Relaxed structures: Pnnm RuP2(101) on I4/mmm SnF4(001)

1 cell of RuP2(101) on 2 of SnF4(001), with [010] along [110]; the film is strained by −2.0% and −2.4% in the plane and +0.6% along its normal. The learned potential PET-MAD placed the film on the substrate, for up to three pairs of terminations. DFT then relaxed up to 6 Å on each side of the interface, with the rest of the substrate held and the rest of the film rigid, and the same atoms of each slab alone.

The interface (40 F, 36 P, 18 Ru and 10 Sn atoms), relaxed in r2SCAN+rVV10:
104
Lattice="4.0647 4.0647 0 -4.0647 4.0647 0 0 0 56" pbc="T T F"
F -0.011 4.065 7.096
F 4.053 4.065 7.096
F -0.002 2.03 8.959
F -2.037 4.061 8.959
Sn -0.004 4.061 8.974
F 2.028 4.061 8.959
Sn 4.061 4.061 8.974
F -0.002 6.095 8.959
F -0.004 4.067 10.864
F 4.061 4.067 10.864
F -2.034 2.034 10.997
F 2.03 2.034 10.997
Sn -2.032 2.032 12.888
F 0 2.032 12.888
Sn 2.032 2.032 12.888
F -2.032 4.065 12.888
F 2.032 4.065 12.888
F 0 6.097 12.888
F 0 0 14.791
F -2.032 2.032 14.788
F 2.032 2.032 14.788
F 0 4.065 14.791
Sn 0 0 16.691
F 0 2.032 16.691
F -2.032 4.065 16.691
Sn 0 4.065 16.691
F 2.032 4.065 16.691
F 0 6.097 16.691
F 0 0 18.591
F -2.032 2.032 18.594
F 2.032 2.032 18.594
F 0 4.065 18.591
Sn -2.032 2.032 20.494
F 0 2.032 20.494
Sn 2.032 2.032 20.494
F -2.032 4.065 20.494
F 2.032 4.065 20.494
F 0 6.097 20.494
F -2.025 2.037 22.393
F 0.1 4.139 22.399
F -2.044 6.08 22.394
F -0.093 8.011 22.395
F -0.015 1.991 24.21
F -2.027 4.059 24.213
Sn 0.003 4.02 24.291
Sn 0.008 8.09 24.289
F 2.038 4.005 24.609
F 0.029 6.055 24.61
F -0.284 3.707 26.192
F -3.76 4.301 26.194
P 1.755 5.276 28.057
P -1.28 6.307 28.053
Ru -0.259 4.305 28.428
Ru 3.756 4.256 28.427
P 0.736 2.228 28.767
P -2.296 3.261 28.767
P 2.75 4.291 30.475
P -0.297 5.311 30.474
Ru 0.732 3.258 30.919
Ru 0.738 7.328 30.919
P -1.28 2.24 31.348
P -2.31 5.276 31.349
P 0.688 4.324 33.023
P -0.323 7.367 33.03
Ru 1.72 2.276 33.449
Ru 1.719 6.341 33.45
P -0.302 1.257 33.869
P -1.317 4.293 33.873
P 1.675 3.338 35.552
P 0.663 6.381 35.559
Ru -1.358 5.355 35.978
Ru 2.705 5.355 35.98
P -0.331 3.307 36.402
P -3.381 4.336 36.398
P 1.649 5.395 38.089
P -1.404 6.417 38.081
Ru -0.373 4.369 38.508
Ru 3.691 4.369 38.509
P 0.655 2.321 38.932
P -2.395 3.35 38.928
P 2.635 4.409 40.618
P -0.418 5.43 40.611
Ru 0.614 3.383 41.037
Ru 0.612 7.447 41.038
P -1.409 2.364 41.457
P -2.423 5.4 41.461
P 0.568 4.444 43.14
P -0.444 7.488 43.148
Ru 1.6 2.397 43.566
Ru 1.599 6.461 43.568
P -0.422 1.378 43.987
P -1.437 4.414 43.99
P 1.583 3.437 45.673
P 0.56 6.478 45.675
Ru -1.463 5.466 46.059
Ru 2.594 5.463 46.06
P -0.439 3.42 46.5
P -3.49 4.438 46.499
P 1.591 5.431 48.384
P -1.431 6.477 48.378
Ru -0.392 0.405 48.496
Ru -0.467 4.396 48.496
P 0.54 2.414 48.961
P -2.475 3.463 48.964

The strained slab of Pnnm RuP2(101) alone (36 P and 18 Ru atoms), relaxed in r2SCAN+rVV10:
54
Lattice="4.0647 4.0647 0 -4.0647 4.0647 0 0 0 34.56" pbc="T T F"
P 1.687 5.303 6.792
P -1.335 6.346 6.794
Ru 3.669 4.299 7.211
Ru -0.331 4.364 7.211
P 0.664 2.271 7.484
P -2.368 3.304 7.485
P 2.726 4.285 9.259
P -0.318 5.307 9.258
Ru 0.709 3.248 9.697
Ru 0.719 7.322 9.698
P -1.306 2.236 10.119
P -2.333 5.273 10.12
P 0.665 4.318 11.796
P -0.346 7.361 11.803
Ru 1.697 2.27 12.222
Ru 1.695 6.335 12.223
P -0.326 1.251 12.642
P -1.34 4.287 12.646
P 1.651 3.332 14.325
P 0.64 6.375 14.332
Ru -1.382 5.349 14.751
Ru 2.681 5.349 14.753
P -0.354 3.301 15.175
P -3.404 4.33 15.171
P 1.626 5.389 16.862
P -1.427 6.41 16.854
Ru -0.396 4.363 17.281
Ru 3.668 4.363 17.282
P 0.632 2.315 17.705
P -2.418 3.344 17.701
P 2.612 4.403 19.391
P -0.441 5.424 19.384
Ru 0.59 3.377 19.81
Ru 0.589 7.441 19.811
P -1.432 2.358 20.23
P -2.447 5.394 20.234
P 0.545 4.438 21.913
P -0.467 7.482 21.921
Ru 1.576 2.391 22.339
Ru 1.575 6.455 22.341
P -0.446 1.372 22.76
P -1.461 4.408 22.764
P 1.559 3.431 24.446
P 0.537 6.472 24.448
Ru -1.486 5.46 24.832
Ru 2.571 5.457 24.833
P -0.462 3.414 25.273
P -3.513 4.432 25.272
P 1.567 5.425 27.157
P -1.454 6.471 27.151
Ru -0.49 4.39 27.269
Ru 3.649 4.463 27.269
P 0.517 2.408 27.734
P -2.499 3.457 27.737
